Relaxed crystal structures

ScIr2 (Fd-3m), relaxed in PBE:
{"group": "Fd-3m", "origin": 2, "cell": {"a": 7.403}, "sites": [["Sc", "8a", 0.125, 0.125, 0.125], ["Ir", "16d", 0.5, 0.5, 0.5]]}

PaIr2 (Fd-3m), relaxed in r2SCAN:
{"group": "Fd-3m", "origin": 2, "cell": {"a": 7.537}, "sites": [["Pa", "8a", 0.125, 0.125, 0.125], ["Ir", "16d", 0.5, 0.5, 0.5]]}

PuIr2 (Fd-3m), relaxed in r2SCAN:
{"group": "Fd-3m", "origin": 2, "cell": {"a": 7.562}, "sites": [["Pu", "8a", 0.125, 0.125, 0.125], ["Ir", "16d", 0.5, 0.5, 0.5]]}
